Relaxed structures from a DFT study of Hf in place of Zr at the head-to-tail 90° domain wall on (011) in polar orthorhombic (Pca21) Hf0.5Zr0.5O2

They can include metastable forms and reference structures, such as a clean host or a free molecule. Learned potentials proposed many of the starting structures, and made any amorphous part.

The defect with the wall at one place (Hf45O176Zr43), relaxed in r2SCAN+rVV10:
264
Lattice="7.1427 5.2514 0 0 10.5027 0 3.5713 -0.0123 39.4817" pbc="T T T"
O 1.473 3.406 0.299
O 1.472 8.657 0.299
O 4.935 3.737 0.774
O 1.542 6.101 0.789
O 4.935 8.988 0.774
O 1.541 11.353 0.789
Zr 3.215 2.505 0.926
Zr 3.215 7.757 0.926
Zr 6.754 7.959 0.859
Zr 6.753 13.21 0.859
O 5.078 6.365 0.986
O 5.078 11.616 0.986
O 6.836 9.708 2.176
O 6.836 14.959 2.176
O 2.997 4.117 2.492
O 2.997 9.368 2.492
Hf 4.888 5.071 2.622
O 7.183 7.104 2.634
Hf 4.888 10.322 2.622
O 7.183 12.356 2.634
O 3.204 6.709 2.736
O 3.204 11.961 2.736
Hf 1.36 5.424 2.764
Hf 1.36 10.675 2.764
O 4.988 8.593 3.877
O 4.988 13.845 3.877
Zr 3.037 2.782 4.423
O 1.191 3.824 4.354
O 5.417 5.962 4.364
Zr 3.037 8.033 4.423
O 1.191 9.076 4.354
O 5.417 11.214 4.364
O 1.447 1.196 4.62
O 1.447 6.447 4.62
Zr 6.693 7.722 4.569
Zr 6.693 12.974 4.569
O 3.207 4.536 5.684
O 3.207 9.787 5.684
O 3.695 7.169 6.145
O 6.507 9.31 6.141
O 3.695 12.421 6.146
O 6.507 14.562 6.141
Hf 1.228 5.085 6.212
Hf 1.227 10.336 6.213
Hf 4.903 5.416 6.345
Hf 4.903 10.668 6.345
O 6.77 6.656 6.407
O 6.77 11.907 6.407
O 1.399 3.34 7.437
O 1.399 8.591 7.437
O 4.72 3.845 7.934
O 1.873 5.952 7.927
O 4.72 9.096 7.934
O 1.873 11.203 7.927
Zr 6.564 8.036 8.017
Zr 6.565 13.287 8.017
Zr 3.1 2.473 8.129
Zr 3.1 7.724 8.129
O 4.976 6.458 8.207
O 4.976 11.709 8.207
O 6.75 4.522 9.305
O 6.75 9.774 9.306
O 2.923 4.056 9.713
O 7.252 7.156 9.719
O 2.923 9.308 9.713
O 7.253 12.407 9.719
Hf 4.76 5.099 9.797
Hf 4.76 10.35 9.797
Hf 1.325 5.404 9.926
Hf 1.325 10.655 9.926
O 3.156 6.667 9.98
O 3.156 11.918 9.98
O 4.929 3.372 11.055
O 4.929 8.623 11.055
O 1.21 3.815 11.518
O 5.335 6.006 11.503
O 1.21 9.066 11.518
O 5.335 11.258 11.503
Zr 2.995 2.741 11.618
Zr 2.995 7.993 11.618
Zr 6.663 7.761 11.69
Zr 6.663 13.012 11.69
O 1.383 1.165 11.789
O 1.383 6.416 11.789
O 3.18 4.423 13.099
O 3.18 9.675 13.1
O 6.53 4.116 13.184
O 6.53 9.368 13.184
O 3.568 1.819 13.34
O 3.567 7.07 13.34
Hf 8.313 10.352 13.41
Hf 8.312 15.603 13.41
Hf 4.915 5.391 13.512
O 6.647 6.726 13.498
Hf 4.915 10.643 13.512
O 6.647 11.977 13.498
O 1.377 3.395 14.684
O 1.376 8.646 14.684
Zr 3.239 2.702 15.243
O 5.058 3.731 15.157
O 8.441 6.089 15.176
Zr 3.239 7.954 15.243
O 5.058 8.982 15.157
O 8.441 11.341 15.176
Zr 6.777 7.746 15.313
Zr 6.777 12.998 15.313
O 4.913 6.358 15.371
O 4.913 11.61 15.371
O 3.152 4.452 16.558
O 3.152 9.703 16.558
O 6.991 4.106 16.879
O 6.991 9.357 16.879
O 2.797 1.849 17.017
Hf 5.1 5.061 17.007
O 2.798 7.1 17.017
Hf 5.1 10.313 17.007
O 6.78 6.698 17.123
O 6.78 11.95 17.123
Hf 8.626 5.416 17.15
Hf 8.627 10.667 17.15
O 4.994 3.331 18.257
O 4.995 8.582 18.257
O 4.558 5.951 18.747
O 8.794 9.071 18.74
O 4.558 11.203 18.747
O 8.793 14.322 18.739
Zr 6.946 8.028 18.807
Zr 6.946 13.279 18.808
Zr 3.289 2.461 18.953
O 8.534 6.441 19.006
Zr 3.289 7.712 18.952
O 8.534 11.693 19.005
O 6.77 4.534 20.057
O 6.771 9.786 20.058
O 3.476 4.047 20.525
O 6.273 7.167 20.528
O 3.476 9.297 20.524
O 6.274 12.418 20.529
Hf 8.752 5.073 20.596
Hf 8.752 10.325 20.597
Hf 5.074 5.41 20.728
Hf 5.074 10.662 20.728
O 3.205 1.393 20.793
O 3.204 6.644 20.793
O 8.569 8.572 21.801
O 8.569 13.823 21.802
O 5.268 3.845 22.321
O 8.083 5.936 22.309
O 5.267 9.096 22.319
O 8.082 11.188 22.313
Zr 3.412 2.785 22.396
Zr 3.412 8.036 22.397
Zr 6.872 7.707 22.51
Zr 6.872 12.958 22.513
O 4.995 6.454 22.591
O 4.997 11.706 22.591
O 3.213 4.549 23.622
O 3.212 9.802 23.618
O 2.694 1.923 24.098
O 7.07 4.031 24.108
O 2.693 7.173 24.099
O 7.07 9.289 24.1
Hf 5.208 5.078 24.173
Hf 5.209 10.331 24.172
Hf 8.653 5.413 24.3
Hf 8.652 10.667 24.303
O 6.79 6.641 24.372
O 6.789 11.9 24.383
O 5.019 3.314 25.371
O 5.007 8.569 25.362
O 4.516 5.936 25.879
O 8.856 9.106 25.891
O 4.511 11.186 25.878
O 8.849 14.349 25.892
Zr 7.001 8.037 25.965
Hf 7.001 13.295 25.961
Zr 3.316 2.459 26.081
Zr 3.312 7.711 26.083
O 8.579 6.458 26.164
O 8.568 11.72 26.169
O 6.793 4.545 27.175
O 6.794 9.802 27.183
O 3.51 4.037 27.671
Hf 8.793 5.08 27.741
O 6.276 7.173 27.667
O 3.511 9.289 27.671
Hf 8.792 10.335 27.74
O 6.278 12.428 27.655
O 3.231 1.394 27.943
Hf 5.096 5.412 27.868
O 3.233 6.644 27.943
Hf 5.096 10.67 27.866
O 8.589 8.575 28.934
O 8.591 13.825 28.934
O 8.102 5.939 29.449
O 8.104 11.192 29.45
Zr 3.439 2.786 29.536
O 5.295 3.853 29.459
Zr 3.441 8.037 29.537
O 5.295 9.104 29.46
Zr 6.895 12.963 29.645
O 5.02 6.459 29.735
Zr 6.895 7.712 29.652
O 5.022 11.712 29.731
O 3.236 4.552 30.761
O 3.236 9.803 30.76
O 7.09 4.041 31.243
O 9.863 7.175 31.24
O 7.09 9.293 31.245
O 9.863 12.427 31.241
Hf 5.232 5.086 31.314
Hf 5.233 10.339 31.312
Hf 8.677 5.415 31.442
Hf 8.677 10.667 31.442
O 6.818 6.648 31.514
O 6.817 11.9 31.512
O 5.035 3.332 32.519
O 5.035 8.584 32.518
O 4.556 5.947 33.023
O 8.866 9.1 33.032
O 4.556 11.198 33.023
O 8.866 14.351 33.032
Zr 7.021 8.033 33.112
Zr 7.02 13.284 33.111
Zr 3.337 2.469 33.226
Zr 3.338 7.72 33.226
O 8.604 6.458 33.309
O 8.604 11.709 33.309
O 6.825 4.524 34.392
O 6.825 9.775 34.393
O 3.513 4.05 34.812
O 6.316 7.158 34.814
O 3.513 9.302 34.812
O 6.316 12.409 34.814
Hf 8.818 5.096 34.894
Hf 8.818 10.347 34.894
Hf 5.109 5.402 35.023
Hf 5.109 10.654 35.022
O 3.275 1.41 35.08
O 3.275 6.661 35.08
O 8.642 8.618 36.148
O 8.642 13.869 36.148
O 5.222 3.815 36.615
O 8.229 6 36.598
O 5.222 9.066 36.615
O 8.229 11.252 36.598
Zr 3.436 2.74 36.715
Zr 3.436 7.991 36.714
Zr 6.909 7.757 36.786
Zr 6.909 13.008 36.786
O 5.045 6.416 36.886
O 5.045 11.667 36.886
O 10.388 9.674 38.191
O 10.388 14.926 38.19
O 7.038 4.11 38.284
O 7.038 9.362 38.285
O 9.995 7.069 38.434
O 9.995 12.321 38.435
Hf 5.256 5.098 38.507
Hf 5.255 10.349 38.507
Hf 8.652 5.388 38.608
O 6.918 6.72 38.595
Hf 8.652 10.639 38.608
O 6.918 11.972 38.595

The defect with the wall at one place (Hf45O176Zr43), relaxed in r2SCAN+rVV10:
264
Lattice="7.1427 5.2514 0 0 10.5027 0 3.5713 -0.0123 39.4817" pbc="T T T"
O 1.448 3.398 0.309
O 1.448 8.649 0.309
O 4.905 3.738 0.783
O 1.533 6.091 0.802
O 4.905 8.989 0.782
O 1.534 11.342 0.803
Zr 3.188 2.497 0.94
Zr 3.188 7.748 0.94
Zr 6.725 7.962 0.868
Zr 6.725 13.214 0.868
O 5.054 6.365 0.998
O 5.054 11.617 0.998
O 6.813 9.711 2.181
O 6.813 14.963 2.182
O 2.974 4.109 2.506
O 2.974 9.36 2.506
Hf 4.864 5.067 2.633
O 7.173 7.108 2.641
Hf 4.865 10.318 2.633
O 7.172 12.36 2.641
Hf 1.339 5.421 2.776
O 3.188 6.701 2.752
Hf 1.34 10.672 2.776
O 3.188 11.953 2.752
O 4.972 8.588 3.882
O 4.972 13.839 3.882
Zr 3.019 2.783 4.433
O 1.172 3.826 4.365
O 5.41 5.956 4.372
Zr 3.02 8.033 4.434
O 1.173 9.077 4.365
O 5.411 11.208 4.372
O 1.432 1.196 4.632
O 1.432 6.448 4.632
Zr 6.677 7.718 4.577
Zr 6.677 12.97 4.578
O 3.196 4.54 5.686
O 3.196 9.791 5.684
O 6.491 14.554 6.15
Hf 1.214 5.08 6.223
O 3.693 7.172 6.155
O 6.49 9.303 6.15
Hf 1.214 10.33 6.223
O 3.694 12.424 6.153
Hf 4.894 5.415 6.354
O 6.762 6.65 6.419
Hf 4.893 10.668 6.353
O 6.762 11.902 6.419
O 1.397 3.328 7.429
O 1.398 8.578 7.43
O 4.701 3.849 7.945
O 1.877 5.946 7.938
O 4.7 9.103 7.947
O 1.884 11.195 7.935
Zr 6.555 8.041 8.023
Zr 6.557 13.291 8.026
Zr 3.095 2.462 8.135
Zr 3.096 7.714 8.137
O 4.97 6.46 8.217
O 4.972 11.712 8.216
O 6.757 4.561 9.235
O 6.756 9.809 9.245
O 2.901 4.043 9.729
O 7.274 7.181 9.725
O 2.899 9.295 9.729
O 7.264 12.435 9.737
Hf 4.763 5.082 9.799
Hf 4.761 10.339 9.799
Hf 1.314 5.42 9.927
Hf 1.314 10.669 9.925
O 3.174 6.649 10
O 3.177 11.901 9.997
O 4.973 3.327 10.994
O 4.961 8.581 10.992
O 1.115 3.857 11.517
O 5.447 5.948 11.506
O 1.101 9.102 11.514
O 5.453 11.206 11.505
Zr 2.976 2.791 11.591
Zr 2.966 8.043 11.592
Zr 6.657 7.714 11.708
Hf 6.661 12.958 11.711
O 1.389 1.211 11.791
O 1.379 6.468 11.793
O 3.172 4.561 12.81
O 3.17 9.812 12.806
O 3.691 1.931 13.296
O 6.453 4.032 13.287
O 3.691 7.181 13.295
O 6.456 9.294 13.298
Hf 8.316 10.337 13.368
Hf 8.314 15.587 13.366
Hf 4.875 5.418 13.494
Hf 4.873 10.673 13.494
O 6.735 6.646 13.571
O 6.732 11.905 13.564
O 1.376 3.326 14.561
O 1.376 8.578 14.559
O 1.863 0.692 15.076
O 4.672 3.857 15.087
O 1.859 5.946 15.078
O 4.671 9.109 15.086
Zr 6.526 8.041 15.164
Zr 6.526 13.291 15.162
Zr 3.07 2.463 15.279
Zr 3.071 7.715 15.278
O 4.946 6.464 15.361
O 4.948 11.714 15.362
O 6.731 4.555 16.384
O 6.73 9.806 16.387
O 2.876 4.045 16.87
Hf 4.734 5.09 16.94
O 7.247 7.179 16.867
O 2.876 9.296 16.871
Hf 4.734 10.341 16.94
O 7.246 12.431 16.867
O 3.149 1.399 17.14
Hf 8.432 5.418 17.068
O 3.149 6.65 17.141
Hf 8.432 10.67 17.069
O 4.931 3.335 18.145
O 4.931 8.586 18.144
O 5.412 5.95 18.649
O 5.411 11.201 18.65
Zr 2.946 2.785 18.738
Zr 2.946 8.036 18.738
O 8.243 9.104 18.658
O 8.243 14.355 18.658
O 8.505 6.462 18.935
Zr 6.63 7.723 18.852
O 8.505 11.713 18.935
Zr 6.629 12.975 18.853
O 3.142 4.527 20.018
O 3.142 9.779 20.018
O 3.651 1.91 20.44
O 6.454 4.054 20.437
O 3.651 7.161 20.44
O 6.454 9.305 20.437
Hf 8.292 5.099 20.52
Hf 8.292 10.351 20.52
Hf 4.858 5.406 20.649
Hf 4.858 10.657 20.649
O 6.692 6.665 20.706
O 6.691 11.916 20.706
O 8.468 8.621 21.773
O 8.468 13.872 21.772
O 4.745 3.818 22.24
O 8.881 6.004 22.224
O 4.745 9.07 22.24
O 8.881 11.255 22.224
Zr 6.532 7.995 22.34
Zr 6.532 13.246 22.34
Zr 3.058 2.509 22.412
Zr 3.058 7.761 22.412
O 4.922 6.42 22.512
O 4.922 11.671 22.512
O 6.722 4.428 23.814
O 6.722 9.68 23.814
O 2.929 4.114 23.91
O 2.929 9.366 23.909
Hf 4.712 5.102 24.132
O 7.117 7.074 24.06
Hf 4.711 10.353 24.132
O 7.117 12.326 24.06
O 3.049 1.472 24.221
Hf 8.457 5.392 24.234
O 3.049 6.724 24.221
Hf 8.457 10.643 24.234
O 4.924 3.398 25.405
O 4.924 8.649 25.405
O 4.856 6.094 25.896
O 8.603 8.98 25.88
O 4.856 11.345 25.896
O 8.603 14.231 25.88
Zr 3.181 2.498 26.033
Zr 3.181 7.749 26.033
Zr 6.785 7.95 25.966
Zr 6.785 13.202 25.967
O 8.46 6.357 26.093
O 8.46 11.608 26.093
O 6.703 4.448 27.283
O 6.703 9.7 27.283
O 3.399 4.109 27.598
O 3.399 9.361 27.598
Hf 8.65 5.063 27.73
O 6.356 7.096 27.741
Hf 8.65 10.314 27.729
O 6.357 12.347 27.741
O 3.192 1.45 27.843
O 3.192 6.702 27.842
Hf 5.036 5.416 27.871
Hf 5.036 10.668 27.871
O 8.551 8.586 28.984
O 8.551 13.837 28.984
Zr 3.359 2.774 29.53
O 5.205 3.816 29.46
O 8.122 5.955 29.471
Zr 3.359 8.025 29.53
O 5.205 9.068 29.46
O 8.122 11.206 29.471
O 4.949 6.439 29.726
Zr 6.846 7.714 29.675
O 4.949 11.691 29.726
Zr 6.846 12.966 29.675
O 3.189 4.528 30.791
O 3.189 9.779 30.791
O 7.032 4.051 31.248
O 7.032 9.303 31.248
Hf 5.169 5.077 31.32
O 9.844 7.161 31.253
Hf 5.168 10.329 31.32
O 9.844 12.413 31.253
Hf 8.636 5.408 31.452
O 6.769 6.648 31.514
Hf 8.636 10.66 31.452
O 6.769 11.899 31.514
O 4.997 3.332 32.544
O 4.997 8.583 32.544
O 4.524 5.944 33.034
O 8.818 9.088 33.041
O 4.524 11.196 33.034
O 8.818 14.34 33.041
Zr 6.974 8.028 33.124
Zr 6.974 13.279 33.124
Zr 3.297 2.466 33.236
Zr 3.297 7.717 33.236
O 8.563 6.45 33.314
O 8.563 11.701 33.314
O 6.789 4.514 34.414
O 6.789 9.765 34.414
O 3.473 4.049 34.82
O 6.286 7.148 34.826
O 3.473 9.3 34.82
O 6.286 12.399 34.826
Hf 8.779 5.092 34.904
Hf 8.779 10.343 34.904
Hf 5.071 5.396 35.033
Hf 5.071 10.647 35.033
O 3.24 1.408 35.087
O 3.241 6.66 35.087
O 8.61 8.616 36.163
O 8.61 13.867 36.163
O 5.185 3.807 36.625
O 8.206 6.001 36.61
O 5.184 9.058 36.625
O 8.206 11.252 36.61
Zr 3.4 2.733 36.725
Zr 3.4 7.984 36.725
Zr 6.876 7.754 36.796
Zr 6.876 13.006 36.796
O 5.013 6.408 36.896
O 5.014 11.659 36.896
O 10.358 9.665 38.21
O 10.358 14.916 38.21
O 7.008 4.112 38.287
O 7.008 9.363 38.288
O 9.974 7.06 38.449
O 9.974 12.312 38.449
Hf 5.226 5.092 38.517
Hf 5.226 10.344 38.517
Hf 8.623 5.386 38.62
O 6.893 6.721 38.604
Hf 8.623 10.637 38.619
O 6.893 11.973 38.604

The defect with the wall at one place (Hf45O176Zr43), relaxed in r2SCAN+rVV10:
264
Lattice="7.1427 5.2514 0 0 10.5027 0 3.5713 -0.0123 39.4817" pbc="T T T"
O 1.472 3.408 0.301
O 1.472 8.659 0.302
O 4.938 3.735 0.775
O 1.53 6.106 0.788
O 4.939 8.986 0.775
O 1.53 11.357 0.788
Zr 3.217 2.509 0.925
Zr 3.217 7.76 0.925
Zr 6.756 7.954 0.862
Zr 6.756 13.206 0.862
O 5.078 6.363 0.986
O 5.078 11.614 0.986
O 6.837 9.704 2.18
O 6.837 14.956 2.18
O 2.998 4.12 2.491
O 2.999 9.371 2.491
Hf 4.89 5.07 2.624
O 7.179 7.101 2.638
Hf 4.89 10.322 2.624
O 7.179 12.352 2.638
O 3.202 6.712 2.733
O 3.202 11.964 2.733
Hf 1.36 5.424 2.764
Hf 1.36 10.676 2.764
O 4.987 8.594 3.879
O 4.987 13.845 3.879
Zr 3.037 2.782 4.423
O 1.192 3.824 4.355
O 5.414 5.963 4.366
Zr 3.037 8.033 4.424
O 1.192 9.075 4.354
O 5.414 11.215 4.366
O 1.447 1.196 4.62
O 1.447 6.447 4.62
Zr 6.692 7.723 4.57
Zr 6.692 12.974 4.57
O 3.206 4.535 5.686
O 3.206 9.786 5.686
O 3.693 7.17 6.147
O 6.506 9.312 6.142
O 3.693 12.421 6.147
O 6.507 14.563 6.142
Hf 1.227 5.085 6.214
Hf 1.227 10.337 6.213
Hf 4.902 5.416 6.346
Hf 4.902 10.668 6.346
O 6.769 6.657 6.408
O 6.769 11.908 6.408
O 1.397 3.341 7.44
O 1.398 8.592 7.439
O 4.721 3.845 7.935
O 1.871 5.953 7.928
O 4.721 9.096 7.935
O 1.87 11.204 7.928
Zr 6.564 8.035 8.018
Zr 6.564 13.286 8.018
Zr 3.099 2.474 8.13
Zr 3.098 7.725 8.13
O 4.975 6.457 8.208
O 4.975 11.709 8.209
O 6.749 4.52 9.312
O 6.749 9.771 9.313
O 2.924 4.057 9.713
O 7.25 7.154 9.72
O 2.923 9.308 9.713
O 7.251 12.405 9.72
Hf 4.759 5.1 9.799
Hf 4.759 10.351 9.799
Hf 1.325 5.402 9.927
Hf 1.325 10.654 9.927
O 3.154 6.668 9.98
O 3.153 11.919 9.98
O 4.927 3.374 11.059
O 4.927 8.625 11.058
O 1.217 3.81 11.52
O 5.327 6.012 11.505
O 1.216 9.062 11.521
O 5.324 11.264 11.505
Zr 2.999 2.737 11.621
Zr 2.999 7.989 11.621
Zr 6.664 7.764 11.69
Zr 6.664 13.015 11.69
O 1.381 1.16 11.79
O 1.381 6.411 11.791
O 3.183 4.417 13.113
O 3.182 9.669 13.112
O 6.532 4.124 13.175
O 6.531 9.377 13.172
O 3.556 1.812 13.348
O 3.56 7.064 13.348
Hf 8.315 10.347 13.413
Hf 8.314 15.601 13.413
Hf 4.918 5.394 13.515
O 6.643 6.735 13.498
Hf 4.917 10.646 13.515
O 6.642 11.985 13.497
O 1.375 3.386 14.686
O 1.377 8.639 14.683
Zr 3.248 2.712 15.244
O 5.068 3.734 15.158
O 8.408 6.075 15.187
Zr 3.247 7.964 15.243
O 5.07 8.985 15.159
O 8.418 11.329 15.182
Zr 6.783 7.732 15.327
Zr 6.783 12.988 15.321
O 4.919 6.361 15.377
O 4.915 11.612 15.377
O 3.156 4.458 16.552
O 3.157 9.709 16.558
O 6.996 4.098 16.884
O 6.998 9.343 16.894
O 2.786 1.855 17.013
Hf 5.107 5.059 17.009
O 2.789 7.107 17.012
Hf 5.107 10.308 17.01
O 6.774 6.695 17.149
O 6.778 11.939 17.132
Hf 8.627 5.416 17.159
Hf 8.63 10.665 17.154
O 4.996 3.325 18.253
O 5.006 8.572 18.261
O 4.539 5.941 18.744
O 8.794 9.067 18.741
O 4.548 11.196 18.744
O 8.799 14.326 18.739
Hf 6.954 8.036 18.805
Zr 6.951 13.278 18.807
Zr 3.294 7.713 18.95
Zr 3.29 2.461 18.951
O 8.527 6.452 19.011
O 8.536 11.694 19.006
O 6.771 9.778 20.046
O 6.771 4.531 20.054
O 3.478 4.045 20.523
O 6.276 7.165 20.511
O 3.477 9.297 20.523
O 6.272 12.414 20.524
Hf 8.753 5.075 20.594
Hf 8.755 10.323 20.594
Hf 5.076 5.412 20.722
Hf 5.075 10.658 20.724
O 3.207 1.391 20.791
O 3.205 6.645 20.792
O 8.571 8.57 21.798
O 8.569 13.823 21.798
O 5.269 3.845 22.316
O 8.083 5.936 22.306
O 5.269 9.096 22.314
O 8.082 11.185 22.305
Zr 3.414 2.783 22.394
Zr 3.412 8.035 22.394
Zr 6.872 7.706 22.501
Zr 6.873 12.958 22.507
O 4.998 6.455 22.584
O 4.996 11.704 22.587
O 3.213 4.551 23.613
O 3.212 9.802 23.614
O 2.694 1.921 24.097
O 7.069 4.035 24.098
O 2.693 7.172 24.096
O 7.069 9.286 24.097
Hf 5.21 5.079 24.167
Hf 5.209 10.33 24.168
Hf 8.653 5.412 24.297
Hf 8.653 10.662 24.297
O 6.792 6.643 24.367
O 6.792 11.893 24.369
O 5.007 3.319 25.36
O 5.006 8.57 25.36
O 4.521 5.937 25.878
O 8.855 9.101 25.889
O 4.522 11.189 25.878
O 8.855 14.353 25.889
Zr 6.999 8.035 25.963
Zr 6.999 13.287 25.965
Zr 3.313 2.456 26.08
Zr 3.312 7.707 26.08
O 8.578 6.457 26.164
O 8.578 11.708 26.164
O 6.795 4.551 27.184
O 6.794 9.803 27.183
O 3.511 4.035 27.671
Hf 8.793 5.08 27.742
O 6.275 7.176 27.668
O 3.511 9.286 27.671
Hf 8.793 10.331 27.742
O 6.275 12.427 27.669
O 3.232 1.391 27.943
Hf 5.094 5.414 27.869
O 3.232 6.642 27.943
Hf 5.094 10.665 27.869
O 8.59 8.572 28.935
O 8.59 13.823 28.935
Zr 3.439 2.784 29.538
O 5.294 3.851 29.463
O 8.104 5.939 29.452
Zr 3.439 8.035 29.538
O 5.294 9.103 29.463
O 8.104 11.191 29.451
O 5.02 6.458 29.737
Zr 6.895 7.71 29.653
O 5.02 11.71 29.737
Zr 6.895 12.961 29.653
O 3.235 4.549 30.763
O 3.235 9.801 30.762
O 7.09 4.039 31.246
O 9.862 7.174 31.243
O 7.09 9.291 31.246
O 9.862 12.425 31.242
Hf 5.231 5.084 31.316
Hf 5.231 10.336 31.316
Hf 8.677 5.414 31.444
Hf 8.676 10.665 31.444
O 6.817 6.646 31.516
O 6.817 11.897 31.516
O 5.035 3.33 32.521
O 5.035 8.581 32.521
O 4.555 5.945 33.026
O 8.866 9.099 33.034
O 4.555 11.196 33.025
O 8.866 14.35 33.034
Zr 7.02 8.031 33.114
Zr 7.02 13.283 33.114
Zr 3.336 2.467 33.228
Zr 3.336 7.718 33.228
O 8.603 6.456 33.311
O 8.603 11.707 33.311
O 6.824 4.522 34.394
O 6.824 9.774 34.394
O 3.512 4.048 34.814
O 6.315 7.156 34.816
O 3.512 9.3 34.814
O 6.315 12.408 34.816
Hf 8.817 5.094 34.896
Hf 8.817 10.345 34.895
Hf 5.107 5.401 35.025
Hf 5.108 10.653 35.025
O 3.274 1.408 35.082
O 3.274 6.659 35.082
O 8.641 8.616 36.149
O 8.641 13.867 36.148
O 5.223 3.815 36.617
O 8.225 5.997 36.6
O 5.223 9.067 36.617
O 8.224 11.248 36.6
Zr 3.436 2.74 36.716
Zr 3.436 7.992 36.716
Zr 6.908 7.755 36.788
Zr 6.908 13.006 36.788
O 5.044 6.416 36.889
O 5.044 11.668 36.889
O 10.388 9.676 38.188
O 10.388 14.928 38.188
O 7.037 4.105 38.29
O 7.037 9.357 38.291
O 9.99 7.071 38.435
O 9.99 12.323 38.435
Hf 5.255 5.098 38.509
Hf 5.255 10.349 38.509
Hf 8.652 5.386 38.61
O 6.915 6.716 38.598
Hf 8.652 10.637 38.609
O 6.915 11.967 38.598
